Relaxed structures: In0.375Ga0.625As0.875Sb0.125/Al0.5625Ga0.4375As0.375Sb0.625 on InP(001)

Each layer is strained to the substrate's lattice, and an alloy is one quasirandom cell.

A superlattice of the two layers (Al15As29Ga24In9Sb19), relaxed in r2SCAN:
96
Lattice="8.3226 0 0 0 8.3226 0 0 0 35.6719" pbc="T T T"
Ga 4.114 4.159 0.815
In 0.013 0.008 0.933
In 4.143 0.011 0.886
In 0.034 4.155 0.892
As 6.114 4.155 2.272
As 6.224 0.013 2.445
As 2.2 4.152 2.374
As 2.092 0.017 2.507
Ga 6.194 2.13 3.725
Ga 6.196 6.201 3.68
Ga 2.123 2.122 3.821
Ga 2.123 6.211 3.767
As 8.283 6.14 5.001
As 8.278 2.195 5.075
As 4.201 6.236 5.13
As 4.205 2.087 5.203
Ga 4.247 4.196 6.529
Ga 8.217 4.204 6.493
Ga 4.252 8.286 6.532
In 8.233 8.297 6.509
Sb 2.063 4.232 7.965
As 6.238 4.252 7.959
Sb 2.177 8.247 8.095
As 6.14 8.227 8.075
In 6.199 2.117 9.497
Ga 6.201 6.199 9.488
In 2.112 2.129 9.717
Ga 2.107 6.188 9.664
As 8.274 6.229 10.889
As 4.199 6.119 11.012
As 8.255 2.081 11.092
As 4.224 2.204 11.212
In 4.187 8.273 12.541
In 8.291 8.261 12.548
Ga 4.201 4.212 12.607
In 8.281 4.213 12.566
As 2.163 4.194 14.01
As 6.158 4.196 14.112
As 2.082 8.302 14.079
As 6.236 8.299 14.145
Ga 2.102 2.103 15.372
Ga 6.223 2.081 15.445
Ga 2.103 6.231 15.423
Ga 6.222 6.251 15.498
As 0.03 2.082 16.768
As 4.132 2.072 16.8
As 0.028 6.247 16.802
As 4.134 6.255 16.837
Al 0.019 4.159 18.116
Ga 4.143 4.157 18.146
Al 0.093 0.007 18.167
Al 4.065 0.008 18.194
As 2.079 0 19.644
Sb 6.242 0.01 19.681
Sb 2.085 4.16 19.726
Sb 6.241 4.154 19.69
Al 2.096 1.939 21.156
Ga 2.093 6.365 21.159
Al 6.23 2.079 21.289
Al 6.229 6.245 21.265
Sb 0.047 2.038 22.783
Sb 4.118 2.045 22.844
Sb 0.042 6.284 22.77
Sb 4.12 6.276 22.829
Ga 0.116 4.164 24.278
Ga 4.039 4.164 24.376
Al 0.014 8.32 24.421
Ga 4.157 8.319 24.468
As 2.031 4.162 25.803
Sb 6.283 4.164 25.787
As 2.055 8.321 25.807
As 6.284 8.32 25.801
Ga 2.005 2.076 27.175
Ga 2.007 6.246 27.176
Al 6.364 1.965 27.264
Al 6.365 6.358 27.264
As 0.05 2.034 28.693
Sb 4.141 2.044 28.692
As 0.049 6.288 28.69
Sb 4.144 6.279 28.688
Al 0.016 4.165 29.988
Ga 4.164 4.164 30.186
Al 0.114 8.319 30.15
Al 4.02 8.319 30.323
Sb 6.262 0 31.698
Sb 2.041 4.16 31.669
Sb 6.298 4.162 31.661
As 2.032 8.309 31.737
Al 2.07 1.988 33.175
Ga 2.068 6.303 33.193
Al 6.244 2.095 33.277
Al 6.244 6.229 33.277
Sb 0.03 2.062 34.791
Sb 4.123 2.143 34.815
Sb 4.123 6.188 34.825
Sb 0.027 6.261 34.802
